Relaxed point defects in La2TeO2 (I4/mmm)

Each is one defect in a periodic cell, named by the atoms that it adds and removes. Nearby atoms may have rearranged, and its site needn't be the most stable one. Unless it was free, the lattice is the bulk crystal's, which may come from another functional.

One interstitial H atom (HLa24O24Te12, charge +1), loosely relaxed in r2SCAN:
61
Lattice="8.2621 -8.2621 0 10.3276 2.0655 -6.5795 10.3276 2.0655 6.5795" pbc="T T T"
Te 18.596 -6.18 -6.548
La 16.44 -4.142 -4.549
La 12.41 -0.027 -4.515
O 16.56 -6.22 -3.304
O 14.48 -4.148 -3.326
O 12.41 -2.091 -3.321
O 16.546 -2.053 -3.308
O 20.622 -2.065 -3.297
O 10.345 -0.065 -3.303
O 14.459 -0.002 -3.307
O 12.361 2.062 -3.297
O 18.47 -4.134 -3.058
H 17.818 -4.128 -2.302
La 10.342 -6.218 -2.092
La 14.481 -6.221 -2.119
La 6.2 -2.082 -2.118
La 10.343 -2.132 -2.113
La 14.473 -2.072 -2.122
La 22.724 -2.055 -2.107
La 14.456 2.058 -2.107
La 18.599 2.128 -2.123
La 18.624 -1.848 -2.034
La 10.37 1.835 -2.033
Te 16.562 -4.128 -0.074
Te 8.268 -4.158 0.026
Te 12.409 -4.153 0.004
Te 20.682 -4.133 -0.022
Te 24.8 -4.133 -0.029
Te 4.128 -0.004 0.007
Te 8.264 -0.027 -0.012
Te 12.411 -0.031 -0.013
Te 16.526 0.014 -0.014
Te 20.671 0.024 -0.008
La 10.346 -6.203 2.13
La 14.455 -6.196 2.068
La 18.616 -6.181 2.08
La 6.194 -2.056 2.066
La 14.457 -2.065 2.074
La 18.603 -2.088 2.084
La 22.719 -2.097 2.072
La 10.346 -2.046 2.065
La 18.594 2.042 2.073
La 14.47 2.059 2.082
O 12.373 -6.196 3.267
O 16.529 -6.18 3.251
O 14.452 -4.132 3.256
O 18.597 -4.136 3.283
O 22.739 -4.145 3.279
O 12.393 -2.068 3.277
O 16.526 -2.079 3.262
O 20.667 -2.095 3.279
O 8.273 -2.013 3.273
O 6.188 0.018 3.272
O 10.343 0.016 3.263
O 14.462 -0.011 3.269
O 18.596 -0.027 3.273
O 16.54 2.048 3.274
O 12.408 2.062 3.283
La 16.522 -4.13 4.456
La 12.4 0.005 4.47
Te 14.469 -2.074 6.557
